Relaxed structures: Zn0.9375Cd0.0625Se/Zn0.375Cd0.625S on GaAs(110)

Each layer is strained to the substrate's lattice, and an alloy is one quasirandom cell.

A superlattice of the two layers (Cd22S32Se32Zn42), relaxed in r2SCAN:
128
Lattice="7.9917 0 0 0 11.302 0 0 0 32.2042" pbc="T T T"
Zn 0.021 0.109 1.029
Zn 3.972 0.115 1.022
Se 1.996 4.264 0.969
Zn 0.022 5.702 0.983
Se 5.994 10.025 1.022
Zn 3.971 5.706 1.056
Se 1.995 9.989 1.134
Se 5.993 4.361 1.183
Se 0.004 1.51 3.035
Se 3.99 1.51 3.033
Zn 1.995 2.906 2.998
Se 0.004 7.142 2.991
Se 3.989 7.147 3.043
Zn 5.994 8.566 2.988
Zn 5.995 2.902 3.124
Zn 1.994 8.558 3.105
Se 5.994 10.059 4.913
Zn 0.023 0.112 5.035
Zn 3.971 0.111 5.03
Se 1.993 4.282 5.011
Zn 0.015 5.712 4.996
Zn 3.973 5.708 5.031
Se 5.992 4.327 5.097
Se 1.995 9.971 5.096
Se 3.993 1.499 7.048
Zn 1.989 2.908 7.049
Cd 5.993 8.566 7.046
Se 7.987 1.49 7.064
Zn 5.994 2.91 7.089
Se 0.099 7.034 7.051
Se 3.889 7.04 7.071
Zn 1.991 8.552 7.089
Zn 0.02 0.114 9.092
Zn 3.969 0.111 9.061
Se 1.992 4.278 9.089
Se 5.993 4.319 9.084
Zn 0.016 5.706 9.1
Zn 3.973 5.7 9.108
Se 1.994 9.971 9.08
Se 5.991 10.061 9.179
Se 0.007 1.509 11.094
Se 3.981 1.513 11.054
Zn 1.992 2.907 11.106
Zn 5.992 2.902 11.074
Se 3.992 7.142 11.089
Se 7.99 7.146 11.087
Zn 1.995 8.559 11.081
Zn 5.99 8.56 11.099
Zn 3.971 0.102 13.036
Se 5.992 10.035 13.039
Zn 0.022 0.103 13.087
Se 1.99 4.291 13.111
Se 5.996 4.332 13.051
Zn 0.017 5.715 13.077
Zn 3.974 5.714 13.081
Se 1.996 9.948 13.098
Se 3.996 1.566 14.991
Se 7.99 1.48 15.118
Zn 6.017 2.941 15.059
Se 3.884 7.01 15.147
Zn 1.967 8.519 15.096
Zn 1.976 2.933 15.168
Se 0.099 6.964 15.174
Cd 6.006 8.533 15.179
S 5.995 4.314 16.935
S 1.879 9.879 16.973
Zn 0.039 0.011 17.099
Cd 3.953 0.015 17.104
Zn 3.963 5.504 17.092
S 2 4.178 17.163
Zn 0.034 5.494 17.155
S 6.113 10.007 17.222
S 0.137 1.383 18.983
Cd 6.046 2.817 18.965
S 4.005 6.849 18.98
Cd 1.96 8.323 18.961
S 3.886 1.523 19.12
Zn 1.967 2.827 19.107
S 0.018 6.718 19.15
Cd 6.053 8.322 19.114
Cd 0.045 0.014 21.116
S 6.101 4.197 21.071
Zn 0.034 5.471 21.145
Cd 3.934 5.496 21.125
S 2.003 9.729 21.051
Cd 3.965 11.3 21.129
S 1.869 4.022 21.154
S 6.003 9.814 21.154
S 0.021 6.721 23.143
Cd 1.959 8.333 23.139
S 3.882 1.495 23.154
Zn 1.965 2.814 23.198
Cd 6.04 2.799 23.154
Cd 6.054 8.328 23.196
S 0.125 1.367 23.258
S 3.995 6.861 23.257
S 5.991 4.341 25.138
S 1.88 9.875 25.132
Zn 0.045 11.299 25.148
S 2.001 4.161 25.15
Zn 0.039 5.493 25.155
Zn 3.958 5.51 25.151
S 6.128 9.948 25.151
Cd 3.973 11.288 25.178
S 0.124 1.386 27.021
S 3.995 6.858 27.043
Zn 1.966 2.824 27.109
Cd 6.037 2.813 27.126
Cd 1.955 8.325 27.114
Cd 6.055 8.324 27.103
S 3.882 1.508 27.194
S 0.019 6.712 27.17
S 5.996 9.847 29.119
Cd 0.039 0.031 29.159
Cd 3.958 0.021 29.231
S 1.871 4.014 29.16
S 6.096 4.202 29.22
Zn 0.034 5.475 29.185
Cd 3.929 5.499 29.181
S 1.997 9.762 29.172
S 0.011 6.806 31.13
Zn 1.968 2.792 31.185
Cd 6.031 8.387 31.17
S 0.109 1.391 31.3
S 3.87 1.438 31.32
Cd 6.001 2.797 31.298
S 4 6.905 31.285
Cd 1.973 8.384 31.269
